Relaxed structures: P6/mmm LaCu2(0001) on P63/mmc TaS2(0001)

4 cells of LaCu2(0001) on 7 of TaS2(0001), with [2-1-10] along [5-4-10]; the film is strained by +2.6% and +2.6% in the plane and −3.9% along its normal. The learned potential PET-MAD placed the film on the substrate, for up to three pairs of terminations. DFT then relaxed up to 6 Å on each side of the interface, with the rest of the substrate held and the rest of the film rigid, and the same atoms of each slab alone.

The interface (24 Cu, 12 La, 28 S and 14 Ta atoms), relaxed in r2SCAN+rVV10:
78
Lattice="-1.661 8.6307 0 -6.6439 -5.7538 0 0 0 33.6" pbc="T T F"
S -6.649 -3.83 6.653
S -4.988 -0.953 6.653
S -1.666 -0.953 6.653
S -6.649 1.924 6.653
S -3.327 1.924 6.653
S -4.988 4.8 6.653
S -1.666 4.801 6.653
Ta -4.986 -2.869 8.213
Ta -6.647 0.008 8.213
Ta -3.325 0.008 8.213
Ta -0.003 0.008 8.213
Ta -4.986 2.885 8.213
Ta -1.664 2.885 8.213
Ta -3.325 5.761 8.213
S -6.645 -3.825 9.758
S -4.984 -0.948 9.758
S -1.662 -0.948 9.758
S -6.645 1.929 9.758
S -3.323 1.929 9.758
S -4.984 4.806 9.758
S -1.662 4.806 9.758
S -6.623 -1.908 12.699
S -3.323 -1.949 12.656
S -5.038 0.991 12.654
S -1.639 1.008 12.656
S -6.655 3.849 12.727
S -3.347 3.823 12.695
S -1.687 6.758 12.696
Ta -3.332 0.01 14.098
Ta -4.966 -2.886 14.246
Ta -6.694 0.007 14.207
Ta -0.008 0.038 14.243
Ta -5.013 2.877 14.244
Ta -1.65 2.92 14.214
Ta -3.311 5.726 14.212
S -3.246 -1.847 15.704
S -4.987 0.87 15.704
S -1.767 1.01 15.712
S -6.597 -1.912 15.845
S -3.361 3.805 15.844
S -1.688 6.775 15.836
S -6.652 3.842 15.957
La -1.664 4.822 17.929
La -4.488 -2.458 18.054
La -0.581 0.248 18.055
La -4.855 2.244 18.066
Cu -5.8 -0.435 19.826
Cu -3.298 0.008 19.772
Cu -3.332 6.735 19.839
Cu -6.685 -2.867 19.922
Cu -7.407 1.421 19.903
Cu -2.451 2.406 19.851
Cu -4.128 4.39 19.941
Cu -6.616 3.857 20.004
La -4.143 -2.339 21.772
La -0.811 0.463 21.771
La -4.909 1.941 21.774
La -1.626 4.839 21.77
Cu -6.606 -2.849 23.526
Cu -5.776 -0.451 23.526
Cu -3.284 0.028 23.526
Cu -7.437 1.467 23.526
Cu -2.454 2.426 23.526
Cu -6.606 3.864 23.526
Cu -4.115 4.344 23.526
Cu -3.284 6.741 23.526
La -4.108 -2.368 25.383
La -0.786 0.509 25.383
La -4.939 1.948 25.383
La -1.617 4.825 25.383
Cu -6.6 -2.844 27.032
Cu -5.769 -0.445 27.028
Cu -3.278 0.033 27.032
Cu -7.431 1.472 27.032
Cu -2.447 2.432 27.028
Cu -6.599 3.87 27.028
Cu -4.109 4.349 27.032
Cu -3.277 6.747 27.028

The strained slab of P6/mmm LaCu2(0001) alone (24 Cu and 12 La atoms), relaxed in r2SCAN+rVV10:
36
Lattice="-1.661 8.6307 0 -6.6439 -5.7538 0 0 0 22.4" pbc="T T F"
La -4.152 -2.357 6.733
La -0.83 0.52 6.733
La -4.982 1.959 6.733
La -1.661 4.835 6.733
Cu -6.641 -2.828 8.347
Cu -5.816 -0.447 8.347
Cu -3.319 0.049 8.347
Cu -7.471 1.487 8.347
Cu -2.494 2.429 8.347
Cu -6.646 3.868 8.347
Cu -4.149 4.364 8.347
Cu -3.325 6.745 8.347
La -4.152 -2.358 10.25
La -0.831 0.519 10.25
La -4.983 1.958 10.25
La -1.661 4.835 10.25
Cu -6.641 -2.833 12.072
Cu -5.811 -0.436 12.072
Cu -3.32 0.043 12.072
Cu -7.472 1.482 12.072
Cu -2.489 2.441 12.072
Cu -6.641 3.879 12.072
Cu -4.15 4.359 12.072
Cu -3.319 6.756 12.072
La -4.144 -2.352 13.929
La -0.822 0.524 13.929
La -4.974 1.963 13.929
La -1.652 4.84 13.929
Cu -6.636 -2.828 15.578
Cu -5.804 -0.43 15.574
Cu -3.314 0.049 15.578
Cu -7.466 1.487 15.578
Cu -2.482 2.447 15.574
Cu -6.634 3.885 15.574
Cu -4.144 4.364 15.578
Cu -3.312 6.762 15.574

The interface (24 Cu, 12 La, 28 S and 14 Ta atoms), relaxed in r2SCAN+rVV10:
78
Lattice="-1.661 8.6307 0 -6.6439 -5.7538 0 0 0 33.6" pbc="T T F"
S -6.649 -3.83 6.95
S -4.988 -0.953 6.95
S -1.666 -0.953 6.95
S -6.649 1.924 6.95
S -3.327 1.924 6.95
S -4.988 4.8 6.95
S -1.666 4.801 6.95
Ta -4.986 -2.869 8.509
Ta -6.647 0.008 8.509
Ta -3.325 0.008 8.509
Ta -0.003 0.008 8.509
Ta -4.986 2.885 8.509
Ta -1.664 2.885 8.509
Ta -3.325 5.761 8.509
S -6.645 -3.825 10.055
S -4.984 -0.948 10.055
S -1.662 -0.948 10.055
S -6.645 1.929 10.055
S -3.323 1.929 10.055
S -4.984 4.806 10.055
S -1.662 4.806 10.055
S -6.626 -1.913 12.989
S -3.321 -1.91 12.983
S -4.981 0.976 12.983
S -1.661 0.994 12.998
S -6.657 3.847 12.986
S -3.31 3.853 12.984
S -1.665 6.734 12.987
Ta -4.961 -2.886 14.524
Ta -6.64 0.004 14.499
Ta -3.32 0.001 14.502
Ta -0.014 0.006 14.524
Ta -4.98 2.896 14.498
Ta -1.646 2.914 14.525
Ta -3.318 5.76 14.515
S -6.608 -1.874 16.093
S -3.313 -1.869 16.116
S -4.979 0.977 16.079
S -1.7 0.98 16.096
S -6.628 3.806 16.09
S -3.352 3.837 16.114
S -1.627 6.71 16.11
Cu -3.314 5.772 17.496
Cu -4.305 -3.262 17.74
Cu -0.7 -0.391 17.778
Cu -1.661 3.689 17.753
Cu -5.884 -1.396 18.239
Cu -2.449 1.388 18.278
Cu -6.616 2.955 18.264
Cu -4.981 0.983 18.35
La -3.182 -1.161 19.568
La -7.725 0.463 19.58
La -4.06 3.615 19.558
La -6.629 -3.791 19.728
Cu -4.971 0.994 20.937
Cu -2.53 1.44 21.247
Cu -5.812 -1.377 21.291
Cu -6.614 2.863 21.267
Cu -0.825 -0.44 21.521
Cu -1.658 3.858 21.541
Cu -4.151 -3.329 21.552
Cu -3.321 5.778 21.679
La -6.643 -3.808 23.267
La -3.321 -0.931 23.267
La -7.473 0.508 23.267
La -4.151 3.385 23.267
Cu -4.14 -3.325 25.143
Cu -5.803 -1.407 25.143
Cu -0.818 -0.448 25.143
Cu -4.97 0.991 25.143
Cu -2.481 1.47 25.143
Cu -6.633 2.909 25.143
Cu -1.648 3.868 25.143
Cu -3.312 5.786 25.143
La -6.633 -3.804 26.71
La -3.311 -0.927 26.71
La -7.464 0.511 26.71
La -4.142 3.388 26.71

The strained slab of P6/mmm LaCu2(0001) alone (24 Cu and 12 La atoms), relaxed in r2SCAN+rVV10:
36
Lattice="-1.661 8.6307 0 -6.6439 -5.7538 0 0 0 22.4" pbc="T T F"
Cu -4.164 -3.335 6.781
Cu -5.821 -1.404 6.784
Cu -0.843 -0.459 6.773
Cu -4.995 0.979 6.779
Cu -2.499 1.474 6.776
Cu -6.651 2.912 6.776
Cu -1.673 3.857 6.782
Cu -3.33 5.788 6.778
La -6.655 -3.811 8.429
La -3.329 -0.93 8.429
La -7.485 0.51 8.429
La -4.163 3.383 8.429
Cu -4.158 -3.32 10.319
Cu -5.827 -1.423 10.317
Cu -0.836 -0.443 10.325
Cu -4.989 0.995 10.321
Cu -2.505 1.454 10.323
Cu -6.657 2.892 10.323
Cu -1.667 3.873 10.318
Cu -3.335 5.769 10.32
La -6.653 -3.813 12.142
La -3.331 -0.936 12.142
La -7.484 0.503 12.142
La -4.162 3.379 12.142
Cu -4.15 -3.33 14.018
Cu -5.814 -1.412 14.019
Cu -0.828 -0.453 14.018
Cu -4.981 0.985 14.018
Cu -2.492 1.465 14.019
Cu -6.644 2.904 14.019
Cu -1.659 3.862 14.018
Cu -3.322 5.781 14.019
La -6.644 -3.809 15.586
La -3.322 -0.932 15.586
La -7.474 0.506 15.586
La -4.152 3.383 15.586
